Relaxed point defects in Ba2DyBiO6 (C2/m)

Each is one defect in a periodic cell, named by the atoms that it adds and removes. Nearby atoms may have rearranged, and its site needn't be the most stable one. Unless it was free, the lattice is the bulk crystal's, which may come from another functional.

O in place of one Dy atom (Ba12Bi6Dy5O37, charge -2, atomic moments summing to 0.9 μB), loosely relaxed in r2SCAN:
60
Lattice="10.5087 0 0.0009 5.2543 -9.1036 0.0004 -3.4418 0 -9.9497" pbc="T T T"
Dy 1.857 -3.026 -9.944
O 6.501 -1.21 -9.564
O 9.038 -6.018 -8.959
O 3.91 -2.834 -9.046
O -1.365 -0.014 -8.856
Ba 8.975 -9.031 -8.786
Ba 3.39 -6.415 -8.842
Ba 8.827 -2.868 -8.799
O 6.419 -4.357 -8.63
O 6.437 -7.58 -8.464
O 11.477 -7.55 -8.464
O 1.159 -4.583 -8.537
O 1.181 -1.503 -8.475
O 6.359 -1.355 -8.208
Bi 10.533 -6.037 -7.463
Bi 5.358 -9.101 -7.431
Bi 5.213 -3.129 -7.445
O 4.13 -4.6 -6.52
O 9.502 -4.522 -6.455
O 4.271 -7.599 -6.385
O 9.417 -7.484 -6.352
O 4.219 -1.585 -6.412
O -1.003 -1.491 -6.391
Ba 12.394 -8.962 -6.204
Ba 7.059 -6.069 -6.239
Ba 1.736 -3.038 -6.216
O 6.75 -3.099 -6.006
O 1.523 -6.047 -5.95
O 1.502 -0.018 -5.887
Dy 3.537 -6.084 -4.981
Dy 8.775 -3.012 -5.014
Dy 3.513 -0.007 -4.993
O 10.757 -9.076 -4.017
O 5.507 -6.011 -3.985
O 10.735 -3.09 -3.964
Ba 10.513 -6.09 -3.701
Ba 5.275 -3.023 -3.67
O 8.08 -7.561 -3.574
O 13.274 -7.625 -3.624
O 8.083 -4.623 -3.643
O 2.864 -4.522 -3.589
O 2.872 -1.608 -3.616
O 7.984 -1.514 -3.61
Ba -0.014 -0.008 -3.448
Bi 12.209 -9.1 -2.51
Bi 7.039 -6.047 -2.506
Bi 1.813 -3.085 -2.516
O 11.257 -4.572 -1.464
O 0.866 -1.607 -1.481
O 5.87 -1.466 -1.464
O 11.156 -7.613 -1.435
O 6.045 -7.475 -1.423
O 6.04 -4.517 -1.442
Ba 8.842 -3.005 -1.356
O 13.749 -9.052 -1.169
Ba 3.607 -6.247 -1.187
Ba 3.319 -0.029 -1.236
O 8.568 -6.025 -1.043
O 3.342 -3.08 -1.032
Dy 10.512 -6.059 -0.004

O in place of one Dy atom (Ba12Bi6Dy5O37, charge -4, atomic moments summing to 1 μB), loosely relaxed in r2SCAN:
60
Lattice="10.5087 0 0.0009 5.2543 -9.1036 0.0004 -3.4418 0 -9.9497" pbc="T T T"
O 3.817 -2.929 -9.085
O 6.123 -0.846 -9.027
O 9.025 -5.945 -8.946
Ba 8.885 -9.077 -8.793
O 3.804 -9.03 -8.797
Ba 3.503 -6.177 -8.789
Ba 9.053 -3.06 -8.755
O 6.488 -7.724 -8.578
O 11.559 -7.343 -8.604
O 6.805 -2.027 -8.557
O 1.092 -4.457 -8.491
O 1.071 -1.533 -8.511
O 6.136 -4.869 -8.418
Bi 5.335 -9.087 -7.451
Bi 10.55 -6.006 -7.461
Bi 5.23 -3.163 -7.403
Ba 7.052 -0.013 -6.712
O 4.217 -1.387 -6.54
O 4.347 -7.518 -6.421
O 9.432 -7.489 -6.436
O 9.514 -4.542 -6.382
O 3.94 -4.464 -6.306
O -0.987 -1.464 -6.335
Ba 7.058 -6.092 -6.246
Ba 1.769 -2.956 -6.231
O 6.781 -9.098 -5.933
O 1.506 -6.104 -5.943
O 6.795 -3.233 -5.818
Dy 8.83 -9.098 -5.015
Dy 3.499 -6.103 -4.972
Dy 8.761 -3.004 -4.939
O 5.589 -0.014 -4.154
O 5.521 -5.999 -4.002
O 10.782 -3.115 -3.974
O 2.916 -1.705 -3.754
Ba 10.521 -6.018 -3.703
Ba 5.273 -3.08 -3.668
Ba 5.239 -9.065 -3.591
O 13.363 -7.671 -3.628
O 8.103 -7.546 -3.612
O 8.15 -4.612 -3.527
O 8.071 -1.541 -3.491
O 2.766 -4.672 -3.435
Bi 12.201 -9.085 -2.578
Bi 7.051 -6.052 -2.503
Bi 1.81 -3.063 -2.51
O 11.166 -7.531 -1.562
O 0.941 -1.452 -1.595
O 6.048 -7.532 -1.506
O 5.814 -1.41 -1.495
O 5.95 -4.602 -1.422
O 11.171 -4.393 -1.309
Ba 8.482 -9.087 -1.179
O 13.662 -9.01 -1.16
Ba 3.646 -6.333 -1.172
O 3.355 -3.029 -1.079
Ba 9.028 -2.58 -1.085
O 8.54 -6.166 -1.02
Dy 10.492 -6.061 -0.02
Dy 5.318 -3.007 -0.046

O in place of one Bi atom (Ba12Bi5Dy6O37, charge +1, atomic moments summing to 1.9 μB), loosely relaxed in r2SCAN:
60
Lattice="10.5087 0 0.0009 5.2543 -9.1036 0.0004 -3.4418 0 -9.9497" pbc="T T T"
O 3.721 -9.089 -8.87
O 3.705 -3.084 -8.9
O 8.919 -5.97 -8.844
Ba 8.795 -9.05 -8.674
Ba 3.509 -6.057 -8.681
O 0.998 -4.569 -8.695
Ba 8.865 -3.151 -8.652
O 6.284 -7.612 -8.619
O 1.068 -1.462 -8.563
O 6.248 -1.532 -8.576
O 6.288 -4.499 -8.53
O 11.511 -7.568 -8.202
Bi 5.315 -9.074 -7.471
Bi 5.25 -3.027 -7.46
O 10.918 -6.721 -7.146
O 4.249 -7.627 -6.378
O 9.959 -7.561 -6.4
O 4.186 -4.515 -6.386
O 9.526 -4.507 -6.361
O 4.23 -1.534 -6.386
Ba 7.21 -6.022 -6.329
Ba 1.66 -3.147 -6.338
O -0.873 -1.465 -6.312
O 11.987 -6.349 -6.218
Ba 7.132 -0.139 -6.154
O 6.94 -8.917 -6.105
O 6.802 -2.994 -6.011
Dy 3.626 -6.086 -4.948
Dy 8.772 -3.019 -4.946
Dy 3.535 -0.053 -4.931
O 5.526 -6.104 -3.998
O 10.74 -3.061 -3.95
O 5.491 -0.058 -3.909
Ba 5.298 -9.088 -3.76
Ba 10.527 -6.037 -3.731
Ba 5.243 -3.027 -3.724
O 13.263 -7.597 -3.622
O 8.103 -7.516 -3.578
O 8.038 -4.569 -3.574
O 2.74 -4.526 -3.639
O 2.739 -1.499 -3.591
O 8.11 -1.435 -3.547
Bi 12.288 -9.056 -2.475
Bi 7.008 -6.053 -2.492
Bi 1.744 -3.028 -2.514
O 5.942 -4.551 -1.469
O 0.685 -1.512 -1.452
O 11.235 -7.568 -1.417
O 11.235 -4.481 -1.399
O 6.023 -1.439 -1.384
O 5.976 -7.504 -1.339
Ba 8.774 -9.071 -1.233
Ba 8.742 -3.035 -1.245
Ba 3.466 -6.016 -1.11
O 3.287 -2.962 -1.11
O 13.793 -8.974 -0.99
O 8.517 -5.997 -1.027
Dy 5.246 -2.98 -0.056
Dy 10.462 -6.031 -0.011
Dy 10.53 -0.072 -0.03

O in place of one Bi atom (Ba12Bi5Dy6O37, charge -1, atomic moments summing to 1.9 μB), loosely relaxed in r2SCAN:
60
Lattice="10.5087 0 0.0009 5.2543 -9.1036 0.0004 -3.4418 0 -9.9497" pbc="T T T"
O 8.832 -6.078 -8.929
O 3.768 -2.998 -8.929
O 3.68 -8.969 -8.849
O 1.109 -4.604 -8.765
Ba 3.47 -0.041 -8.714
O 6.314 -7.675 -8.622
Ba 3.364 -6.044 -8.589
O 6.352 -1.589 -8.569
O 1.004 -1.494 -8.572
O 6.311 -4.534 -8.53
Ba 8.976 -3.349 -8.533
O 11.288 -7.728 -8.342
Bi 5.292 -9.094 -7.465
O 10.522 -6.888 -7.487
Bi 5.297 -3.034 -7.465
O 9.791 -7.695 -6.549
O 4.26 -4.505 -6.379
Ba 1.605 -3.335 -6.393
O 4.266 -1.558 -6.382
O 4.276 -7.65 -6.33
Ba 7.236 -6.045 -6.346
O -0.936 -1.471 -6.335
O 9.51 -4.589 -6.167
Ba 7.114 -0.043 -6.207
O 6.905 -8.965 -6.084
O 1.752 -6.058 -5.999
O 6.829 -3.007 -6.002
Dy 3.525 -0.081 -4.956
Dy 3.622 -6.06 -4.925
Dy 8.788 -3.034 -4.935
O 10.78 -9.077 -4.008
O 5.616 -6.077 -4.045
O 10.796 -2.992 -3.952
Ba 10.549 -6.017 -3.907
Ba 5.294 -9.084 -3.772
Ba 5.28 -3.02 -3.741
O 8.108 -7.535 -3.582
O 13.364 -7.604 -3.543
O 2.845 -4.508 -3.521
O 8.098 -4.547 -3.47
O 2.836 -1.506 -3.525
O 8.069 -1.437 -3.534
Bi 12.268 -9.049 -2.488
Bi 7.013 -6.058 -2.49
Bi 1.763 -3.02 -2.488
O 11.174 -7.578 -1.47
O 5.942 -4.522 -1.532
O 0.696 -1.481 -1.478
O 5.908 -7.515 -1.386
O 11.184 -4.481 -1.421
O 5.952 -1.414 -1.422
Ba 8.737 -9.09 -1.215
Ba 8.747 -3.026 -1.242
Ba 3.482 -6.018 -1.067
O 13.755 -9.055 -0.968
O 3.232 -2.977 -1.015
O 8.414 -6.067 -0.941
Dy 10.408 -6.067 -0.054
Dy 5.245 -3.036 -0.043
Dy 10.505 -0.081 -0.029

O in place of one Bi atom (Ba12Bi5Dy6O37, charge -3), loosely relaxed in r2SCAN:
60
Lattice="10.5087 0 0.0009 5.2543 -9.1036 0.0004 -3.4418 0 -9.9497" pbc="T T T"
O 3.767 -9.085 -8.915
O 8.749 -5.991 -8.925
O 3.777 -2.962 -8.945
O 1.105 -4.562 -8.767
Ba 3.481 -0.03 -8.686
O 6.339 -7.697 -8.625
O 6.413 -1.643 -8.566
O 11.65 -7.728 -8.472
Ba 3.268 -6.049 -8.514
O 6.255 -4.541 -8.529
Ba 8.952 -3.34 -8.524
O 1.052 -1.51 -8.52
O 10.136 -7.097 -7.694
Bi 5.29 -3.026 -7.46
Bi 0.051 0.001 -7.465
O 4.309 -7.618 -6.368
O 9.73 -7.647 -6.449
Ba 7.287 -6.016 -6.398
O 4.217 -4.454 -6.359
Ba 1.548 -3.477 -6.421
O 4.288 -1.519 -6.407
Ba 12.335 -8.973 -6.26
O -0.979 -1.427 -6.321
O 9.46 -4.526 -6.193
O 6.889 -8.994 -6.052
O 6.798 -3.038 -5.973
O 1.782 -6.117 -5.885
Dy 3.523 -0.075 -4.957
Dy 3.615 -6.054 -4.898
Dy 8.774 -3.009 -4.933
O 5.703 -6.053 -4.081
O 10.808 -9.049 -4.024
Ba 10.567 -6.025 -4.006
O 10.823 -3.002 -3.988
Ba 5.3 -9.093 -3.775
Ba 5.287 -3.024 -3.733
O 8.152 -7.535 -3.573
O 13.467 -7.62 -3.465
O 2.859 -1.521 -3.518
O 8.085 -1.436 -3.474
O 2.905 -4.504 -3.449
O 8.12 -4.515 -3.433
Bi 12.281 -9.035 -2.481
Bi 7.02 -6.059 -2.497
Bi 1.768 -3.034 -2.489
O 5.917 -7.567 -1.462
O 11.175 -7.564 -1.485
O 5.911 -4.529 -1.535
O 0.671 -1.512 -1.533
O 5.918 -1.388 -1.455
O 11.163 -4.472 -1.437
Ba 8.745 -9.079 -1.233
Ba 8.758 -3.023 -1.233
O 3.21 -2.925 -0.987
O 13.732 -9.09 -0.922
Ba 3.475 -6.056 -0.909
O 8.35 -6.076 -0.916
Dy 10.393 -6.058 -0.066
Dy 5.24 -3.022 -0.043
Dy 10.522 -0.079 -0.017

O in place of one Bi atom (Ba12Bi5Dy6O37, charge -5), loosely relaxed in r2SCAN:
60
Lattice="10.5087 0 0.0009 5.2543 -9.1036 0.0004 -3.4418 0 -9.9497" pbc="T T T"
O 8.773 -5.998 -8.957
O 3.796 -2.996 -8.98
O -1.427 -0.109 -8.987
O 1.156 -4.527 -8.794
Ba 3.537 -0.031 -8.803
O 6.362 -7.755 -8.698
O 11.747 -7.625 -8.717
Ba 3.311 -6.031 -8.625
O 6.264 -4.537 -8.558
Ba 8.917 -3.26 -8.635
O 6.338 -1.62 -8.642
O 1.072 -1.542 -8.466
Bi 5.291 -9.092 -7.473
Bi 5.295 -3.03 -7.478
O 9.428 -7.929 -6.791
O 4.258 -7.524 -6.54
Ba 7.505 -6.021 -6.484
Ba 12.077 -8.621 -6.379
O 4.222 -4.444 -6.372
O 9.53 -4.283 -6.392
Ba 1.58 -3.425 -6.43
O 4.254 -1.57 -6.432
O -1.061 -1.282 -6.249
O 6.782 -9 -5.983
O 6.801 -3.066 -6.005
O 1.79 -5.998 -5.901
O 9.64 -7.21 -5.538
Dy 3.65 -6.051 -4.967
Dy 8.771 -2.965 -4.992
Dy 3.502 -0.048 -4.992
O 5.698 -6.064 -4.118
O 10.813 -3.045 -3.988
O 5.519 -0.218 -3.97
Ba 5.283 -9.075 -3.753
Ba 10.729 -5.879 -3.801
Ba 5.286 -3.015 -3.786
O 13.389 -7.732 -3.704
O 8.22 -4.65 -3.582
O 2.911 -1.641 -3.602
O 7.956 -7.788 -3.379
O 2.874 -4.596 -3.419
O 8.067 -1.586 -3.376
Bi 12.289 -9.077 -2.541
Bi 7.036 -6.076 -2.541
Bi 1.804 -3.03 -2.509
O 11.228 -7.515 -1.579
O 6.042 -4.435 -1.594
O 0.751 -1.474 -1.599
O 5.896 -7.483 -1.447
O 11.168 -4.403 -1.378
O 5.964 -1.308 -1.328
Ba 3.523 -0.012 -1.257
Ba 8.783 -3.059 -1.247
O 13.783 -9.046 -1.045
O 8.422 -6.036 -0.993
O 3.273 -2.903 -1.021
Ba 3.557 -6.094 -0.734
Dy 10.442 -6.073 -0.056
Dy 5.27 -3.002 -0.06
Dy 0.037 -0.036 -0.034

O in place of one Bi atom (Ba12Bi5Dy6O37, charge -2, atomic moments summing to 1 μB), loosely relaxed in r2SCAN:
60
Lattice="10.5087 0 0.0009 5.2543 -9.1036 0.0004 -3.4418 0 -9.9497" pbc="T T T"
O 8.804 -6.152 -8.961
O 3.777 -2.999 -8.941
O 3.667 -8.963 -8.836
O 1.101 -4.603 -8.792
Ba 3.459 -0.01 -8.706
O 6.294 -7.694 -8.648
O 6.351 -1.582 -8.562
O 0.998 -1.503 -8.565
Ba 3.326 -6.06 -8.55
O 6.325 -4.53 -8.521
Ba 8.989 -3.426 -8.539
O 11.279 -7.715 -8.353
Bi 5.293 -9.101 -7.462
O 10.505 -6.867 -7.502
Bi 5.298 -3.031 -7.463
O 9.782 -7.682 -6.549
Ba 7.255 -6.045 -6.37
O 4.254 -4.502 -6.391
Ba 1.559 -3.482 -6.4
O 4.275 -1.545 -6.389
O 4.314 -7.656 -6.313
O -0.938 -1.465 -6.33
Ba 12.385 -9.079 -6.213
O 9.48 -4.569 -6.185
O 6.923 -8.951 -6.097
O 1.786 -6.146 -5.951
O 6.809 -3.003 -5.979
Dy 3.529 -0.082 -4.958
Dy 3.612 -6.062 -4.919
Dy 8.781 -3.034 -4.939
O 10.802 -9.073 -4.033
O 5.657 -6.076 -4.049
Ba 10.576 -6.027 -3.972
O 10.8 -2.986 -3.957
Ba 5.311 -9.075 -3.784
Ba 5.273 -3.013 -3.739
O 8.134 -7.539 -3.573
O 13.432 -7.604 -3.48
O 2.865 -4.494 -3.506
O 8.128 -4.536 -3.451
O 2.842 -1.493 -3.516
O 8.079 -1.424 -3.516
Bi 12.271 -9.036 -2.486
Bi 7.019 -6.052 -2.489
Bi 1.763 -3.017 -2.491
O 5.938 -4.498 -1.551
O 11.132 -7.563 -1.525
O 0.686 -1.469 -1.493
O 5.893 -7.511 -1.377
O 11.183 -4.461 -1.41
O 5.936 -1.389 -1.43
Ba 8.727 -9.079 -1.21
Ba 8.751 -3.027 -1.24
Ba 3.469 -6.02 -1.033
O 3.231 -2.943 -1.018
O 13.736 -9.062 -0.937
O 8.379 -6.06 -0.919
Dy 10.41 -6.069 -0.064
Dy 5.248 -3.035 -0.043
Dy 10.5 -0.082 -0.027

O in place of one Bi atom (Ba12Bi5Dy6O37, charge -4, atomic moments summing to 0.9 μB), loosely relaxed in r2SCAN:
60
Lattice="10.5087 0 0.0009 5.2543 -9.1036 0.0004 -3.4418 0 -9.9497" pbc="T T T"
O 8.782 -5.993 -8.964
O 3.802 -2.963 -8.991
O -1.444 -0.039 -8.953
O 1.17 -4.561 -8.795
Ba 3.544 -0.008 -8.832
O 6.37 -7.752 -8.7
O 11.636 -7.685 -8.642
Ba 3.279 -6.066 -8.613
Ba 8.937 -3.281 -8.63
O 6.378 -1.644 -8.615
O 6.242 -4.559 -8.533
O 1.047 -1.548 -8.468
Bi 5.312 -9.082 -7.467
Bi 5.277 -3.033 -7.478
O 9.545 -7.881 -6.802
O 4.281 -7.53 -6.505
Ba 7.473 -5.986 -6.477
Ba 12.227 -8.823 -6.364
O 4.167 -4.449 -6.387
O 9.525 -4.295 -6.395
Ba 1.547 -3.442 -6.432
O 4.249 -1.571 -6.418
O -1.048 -1.266 -6.24
O 6.854 -8.968 -6.023
O 6.787 -3.048 -6.005
O 1.731 -6.103 -5.881
O 9.724 -7.159 -5.644
Dy 3.638 -6.059 -4.954
Dy 8.772 -2.973 -4.99
Dy 3.532 -0.069 -4.972
O 5.678 -6.071 -4.116
O 10.8 -3.02 -3.977
O 5.543 -0.157 -4.008
Ba 5.308 -9.079 -3.767
Ba 10.694 -5.897 -3.754
Ba 5.277 -3.011 -3.779
O 13.435 -7.72 -3.649
O 8.191 -4.641 -3.595
O 2.896 -1.613 -3.587
O 8.031 -7.703 -3.449
O 2.844 -4.586 -3.448
O 8.043 -1.555 -3.414
Bi 12.292 -9.065 -2.531
Bi 7.024 -6.064 -2.54
Bi 1.796 -3.032 -2.509
O 11.238 -7.513 -1.561
O 6.016 -4.44 -1.601
O 0.761 -1.467 -1.576
O 5.906 -7.487 -1.425
O 11.147 -4.4 -1.398
Ba 8.754 -9.085 -1.254
Ba 8.766 -3.044 -1.267
O 5.928 -1.296 -1.349
O 13.792 -9.092 -1.036
O 8.41 -6.031 -1.007
O 3.266 -2.929 -1.029
Ba 3.518 -6.091 -0.775
Dy 5.267 -3.009 -0.059
Dy 10.436 -6.06 -0.048
Dy 0.03 -0.052 -0.024

Ba in place of one O atom (Ba13Bi6Dy6O35, charge +2), loosely relaxed in r2SCAN:
60
Lattice="10.5087 0 0.0009 5.2543 -9.1036 0.0004 -3.4418 0 -9.9497" pbc="T T T"
Ba -1.009 -0.894 -9.31
O 5.819 -7.855 -9.231
O 3.835 -3.152 -8.967
O 8.925 -6.325 -8.801
Ba 3.405 -0.079 -8.78
Ba 3.592 -5.983 -8.738
O 0.885 -4.659 -8.661
O 6.464 -1.621 -8.622
O 11.772 -7.595 -8.468
Ba 8.603 -3.702 -8.514
O 1.259 -1.629 -8.454
O 6.244 -4.732 -8.414
Bi 5.298 -3.045 -7.478
Bi 10.593 -6.163 -7.442
Bi 5.569 -8.889 -7.009
O -1.069 -1.493 -6.571
O 4.002 -7.52 -6.51
O 4.182 -1.525 -6.531
O 9.657 -7.666 -6.39
O 9.514 -4.695 -6.283
O 4.31 -4.422 -6.234
Ba 1.779 -3.116 -6.247
Ba 7.053 -0.01 -6.185
O 6.853 -2.989 -6.072
Ba 7.113 -5.955 -5.953
O 1.581 -5.904 -6.016
O 6.81 -8.663 -5.4
Dy 3.523 -6.052 -4.972
Dy 8.811 -2.959 -5.001
Dy 3.597 -0.034 -5.048
O 10.703 -3.05 -3.853
O 5.472 -0.154 -3.936
O 5.421 -6.27 -3.805
O 13.252 -7.637 -3.664
Ba 10.575 -5.88 -3.744
O 7.811 -4.473 -3.676
Ba 5.289 -3.083 -3.743
O 8.286 -7.319 -3.626
O 2.766 -1.566 -3.627
O 8.144 -1.435 -3.566
Ba 5.239 -9.071 -3.481
O 2.823 -4.499 -3.464
Bi 12.286 -9.097 -2.564
Bi 7.031 -6.048 -2.474
Bi 1.769 -2.988 -2.445
Ba 9.055 -8.88 -1.786
O 11.284 -7.528 -1.568
O 5.877 -4.67 -1.404
O 0.693 -1.501 -1.35
O 6.107 -1.466 -1.374
Ba 3.405 -6.007 -1.273
Ba 8.781 -3.068 -1.32
O 6.332 -7.687 -1.214
O 8.64 -5.738 -1.202
O 11.38 -4.484 -1.243
O 13.717 -8.897 -1.052
O 3.255 -2.751 -0.934
Dy 15.464 -9.04 -0.067
Dy 10.405 -6.194 -0.027
Dy 5.262 -3.056 -0.003

Ba in place of one O atom (Ba13Bi6Dy6O35, charge +4), loosely relaxed in r2SCAN:
60
Lattice="10.5087 0 0.0009 5.2543 -9.1036 0.0004 -3.4418 0 -9.9497" pbc="T T T"
Dy 1.814 -3.015 -9.938
Ba -1.238 -0.933 -9.465
O 5.795 -7.883 -8.912
O 3.76 -3.077 -8.878
O 8.912 -6.334 -8.754
Ba 3.559 -5.94 -8.703
O 6.461 -1.591 -8.655
Ba 3.504 -0.053 -8.685
O 0.862 -4.592 -8.641
O 11.766 -7.569 -8.493
O 6.222 -4.69 -8.494
Ba 8.628 -3.73 -8.441
O 1.151 -1.444 -8.358
Bi 5.329 -3.038 -7.479
Bi 10.617 -6.145 -7.432
Bi 5.516 -9.012 -7.171
O -1.055 -1.429 -6.61
O 4.187 -7.604 -6.488
O 4.284 -1.531 -6.465
O 9.759 -7.653 -6.325
O 9.553 -4.701 -6.242
O 4.385 -4.453 -6.228
Ba 1.86 -3.146 -6.192
Ba 7.024 -0.003 -6.179
O 1.683 -5.926 -6.084
O 6.933 -2.997 -6.121
Ba 7.087 -5.972 -5.983
O 6.912 -8.729 -5.824
Dy 3.548 -6.055 -4.95
Dy 3.625 -0.034 -5.041
Dy 8.806 -2.995 -4.947
O 10.721 -3.102 -3.889
O 5.459 -0.17 -3.911
O 5.409 -6.257 -3.764
Ba 10.569 -5.939 -3.785
O 13.22 -7.636 -3.69
O 8.136 -7.407 -3.674
Ba 5.308 -3.076 -3.744
Ba 5.321 -9.063 -3.611
O 7.841 -4.496 -3.634
O 2.696 -1.526 -3.644
O 2.837 -4.482 -3.494
O 8.172 -1.432 -3.542
Bi 12.282 -9.097 -2.559
Bi 1.742 -2.996 -2.467
Bi 7.015 -6.061 -2.448
Ba 9.054 -8.876 -1.78
O 11.228 -7.541 -1.554
O 0.597 -1.504 -1.437
Ba 3.402 -5.971 -1.275
O 5.912 -4.632 -1.337
Ba 8.762 -3.105 -1.272
O 6.089 -1.453 -1.347
O 6.322 -7.714 -1.219
O 8.632 -5.9 -1.158
O 11.393 -4.501 -1.224
O 13.627 -8.795 -1.022
O 3.227 -2.7 -0.933
Dy 15.382 -8.986 -0.12
Dy 10.447 -6.171 -0.03

Ba in place of one O atom (Ba13Bi6Dy6O35, charge +3, atomic moments summing to 0.9 μB), loosely relaxed in r2SCAN:
60
Lattice="10.5087 0 0.0009 5.2543 -9.1036 0.0004 -3.4418 0 -9.9497" pbc="T T T"
Dy 1.816 -3.026 -9.937
Ba -1.15 -0.931 -9.427
O 5.844 -7.857 -9.037
O 3.793 -3.117 -8.914
O 8.919 -6.339 -8.762
Ba 3.577 -5.958 -8.709
O 0.855 -4.617 -8.653
Ba 3.454 -0.06 -8.72
O 6.463 -1.603 -8.641
O 11.783 -7.575 -8.481
O 6.232 -4.703 -8.458
Ba 8.617 -3.718 -8.443
O 1.201 -1.534 -8.427
Bi 5.314 -3.038 -7.474
Bi 10.611 -6.154 -7.433
Bi 5.504 -8.971 -7.131
O -1.092 -1.518 -6.595
O 4.091 -7.533 -6.482
O 4.233 -1.526 -6.498
O 9.76 -7.667 -6.334
O 9.52 -4.72 -6.247
O 4.354 -4.43 -6.221
Ba 1.818 -3.122 -6.224
Ba 7.047 -0.008 -6.179
O 1.64 -5.885 -6.055
O 6.885 -2.996 -6.086
Ba 7.077 -5.97 -5.975
O 6.89 -8.687 -5.709
Dy 3.533 -6.044 -4.955
Dy 8.803 -2.985 -4.965
Dy 3.619 -0.034 -5.046
O 10.712 -3.1 -3.881
O 5.468 -0.188 -3.913
O 5.408 -6.274 -3.769
Ba 10.565 -5.921 -3.774
O 13.217 -7.631 -3.689
O 8.184 -7.381 -3.657
Ba 5.296 -3.077 -3.735
Ba 5.313 -9.061 -3.584
O 7.813 -4.489 -3.644
O 2.696 -1.522 -3.642
O 2.836 -4.477 -3.475
O 8.186 -1.426 -3.542
Bi 12.292 -9.096 -2.56
Bi 7.02 -6.06 -2.452
Bi 1.746 -2.988 -2.462
Ba 9.066 -8.868 -1.78
O 11.252 -7.532 -1.563
O 5.898 -4.658 -1.354
O 0.615 -1.504 -1.416
O 6.12 -1.461 -1.351
Ba 3.401 -5.979 -1.268
Ba 8.77 -3.094 -1.287
O 6.348 -7.717 -1.208
O 8.648 -5.838 -1.183
O 11.398 -4.489 -1.224
O 13.666 -8.808 -1.032
O 3.251 -2.711 -0.958
Dy 15.417 -9.007 -0.098
Dy 10.439 -6.177 -0.022

Ba in place of one Dy atom (Ba13Bi6Dy5O36, charge -1), loosely relaxed in r2SCAN:
60
Lattice="10.5087 0 0.0009 5.2543 -9.1036 0.0004 -3.4418 0 -9.9497" pbc="T T T"
O -1.221 -0.002 -8.957
O 9.059 -6.063 -8.942
O 3.802 -3.052 -8.94
Ba 3.561 -6.039 -8.694
Ba 8.808 -3.061 -8.695
Ba 3.559 -0.003 -8.629
O 6.47 -7.613 -8.46
O 6.326 -4.565 -8.529
O 1.054 -4.527 -8.524
O 1.224 -1.485 -8.463
O 11.663 -7.425 -8.329
O 6.393 -1.665 -8.321
Bi 10.536 -6.01 -7.408
Bi 5.282 -3.096 -7.411
Bi 0.119 -0.001 -7.437
O 4.256 -7.635 -6.381
O 9.485 -7.529 -6.367
O 4.178 -4.56 -6.428
O 9.42 -4.555 -6.423
O 4.22 -1.59 -6.358
O -0.991 -1.478 -6.387
Ba 7.056 -6.063 -6.243
Ba 1.804 -3.045 -6.241
Ba 7.062 0 -6.218
O 6.814 -9.102 -5.933
O 1.526 -5.938 -5.912
O 6.78 -3.162 -5.91
Dy 3.532 -6.09 -4.978
Dy 8.788 -3.011 -4.976
Dy 3.535 -0.001 -4.977
O 5.538 -5.944 -4.038
O 10.793 -3.171 -4.038
O 5.508 -0.008 -4.019
Ba 10.512 -6.065 -3.714
Ba 5.253 -3.046 -3.709
Ba -0.002 -0.007 -3.739
O 13.309 -7.627 -3.568
O 8.096 -7.516 -3.595
O 2.833 -1.576 -3.587
O 8.061 -1.472 -3.567
O 2.894 -4.554 -3.527
O 8.141 -4.541 -3.521
Bi 7.038 -6.01 -2.541
Bi 1.786 -3.095 -2.541
Bi 6.944 0.001 -2.514
O 5.928 -7.444 -1.631
O 0.659 -1.677 -1.627
O 11.094 -7.617 -1.489
O 5.854 -1.495 -1.489
O 11.261 -4.576 -1.426
O 5.996 -4.54 -1.42
Ba 3.512 -6.04 -1.258
Ba 3.512 -0.002 -1.324
Ba 8.764 -3.06 -1.248
O 13.541 -9.089 -0.996
O 8.516 -6.052 -1.011
O 3.26 -3.039 -1.008
Dy 10.507 -6.094 0
Dy 5.252 -3.012 0
Ba 10.506 -0.005 0.002

Ba in place of one Bi atom (Ba13Bi5Dy6O36, charge -3), relaxed in r2SCAN:
60
Lattice="10.5087 0 0.0009 5.2543 -9.1036 0.0004 -3.4418 0 -9.9497" pbc="T T T"
Dy 1.856 -2.996 -9.943
Dy -3.391 -0.041 -9.943
O 9.025 -6.021 -9.397
O 3.922 -2.848 -9.037
O -1.324 -0.206 -9.042
Ba 8.769 -9.086 -8.687
Ba 3.579 -6.061 -8.695
Ba 8.778 -3.079 -8.679
O 1.594 -7.731 -8.466
O 6.342 -7.625 -8.517
O 6.342 -4.513 -8.517
O 1.56 -4.418 -8.481
O 6.433 -1.574 -8.502
O 1.191 -1.458 -8.498
Ba 10.554 -6.092 -7.455
Bi 5.302 -3.004 -7.46
Bi 0.046 -0.033 -7.461
O 9.008 -7.738 -6.462
O 4.249 -7.627 -6.406
O 4.267 -4.515 -6.402
O 9.027 -4.423 -6.442
O 4.16 -1.579 -6.422
O -1.09 -1.464 -6.424
Ba 12.344 -9.091 -6.24
Ba 7.021 -6.071 -6.23
Ba 1.822 -3.079 -6.238
O 6.68 -2.834 -5.884
O 1.413 -0.194 -5.876
O 1.579 -5.989 -5.522
Dy 3.55 -6.066 -4.952
Dy 8.746 -2.999 -4.979
Dy 3.484 -0.041 -4.981
O 10.773 -9.069 -4.004
O 10.773 -3.057 -3.997
O 5.533 -6.07 -3.925
Ba 10.434 -6.062 -3.671
Ba 5.27 -3.006 -3.673
Ba 0.01 -0.026 -3.671
O 8.039 -7.582 -3.546
O 13.449 -7.633 -3.476
O 2.972 -4.496 -3.452
O 8.033 -4.547 -3.539
O 2.826 -1.591 -3.503
O 8.08 -1.438 -3.508
Bi 12.276 -9.056 -2.487
Bi 7.021 -6.069 -2.486
Bi 1.77 -3.08 -2.485
O 11.097 -7.637 -1.497
O 11.082 -4.498 -1.512
O 0.707 -1.594 -1.469
O 5.965 -1.44 -1.469
O 6.013 -7.589 -1.429
O 6.007 -4.552 -1.429
Ba 3.615 -6.066 -1.298
Ba 8.775 -3.005 -1.298
Ba 3.522 -0.027 -1.298
O 13.781 -9.069 -0.974
O 8.512 -6.066 -1.049
O 3.269 -3.053 -0.968
Dy 10.493 -6.067 -0.017
